Relaxed structures: Hf4CoAg

Films of Hf4CoAg with (110) faces were cut to different thicknesses. Each has the bulk's composition, and bare surfaces. The in-plane lattice was held at the bulk's, and all atoms relaxed.

The (110) surface of Hf4CoAg (P4/mmm), 4.5 Å film, spin-polarized, relaxed in PBEsol:
12
Lattice="11.1383 0 0 0 4.4613 0 0 0 15.2306" pbc="T T F"
Hf 1.507 0 6.545
Hf 9.631 0 6.545
Hf 3.591 2.231 6.622
Hf 7.547 2.231 6.622
Ag 5.569 0 6.653
Co 0 2.231 6.767
Co 0 0 8.463
Hf 3.591 0 8.608
Hf 7.547 0 8.608
Ag 5.569 2.231 8.578
Hf 1.507 2.231 8.685
Hf 9.631 2.231 8.685

The (110) surface of Hf4CoAg (P4/mmm), 6.7 Å film, spin-polarized, relaxed in PBEsol:
18
Lattice="11.1383 0 0 0 4.4613 0 0 0 17.4612" pbc="T T F"
Hf 1.476 0 6.568
Ag 5.569 0 6.638
Hf 9.662 0 6.568
Hf 3.671 2.231 6.569
Hf 7.467 2.231 6.569
Co 0 2.231 6.722
Co 0 0 8.731
Hf 3.585 0 8.731
Hf 7.554 0 8.731
Hf 1.585 2.231 8.731
Ag 5.569 2.231 8.731
Hf 9.553 2.231 8.731
Co 0 2.231 10.739
Ag 5.569 0 10.823
Hf 1.476 0 10.893
Hf 9.662 0 10.893
Hf 3.671 2.231 10.892
Hf 7.467 2.231 10.892
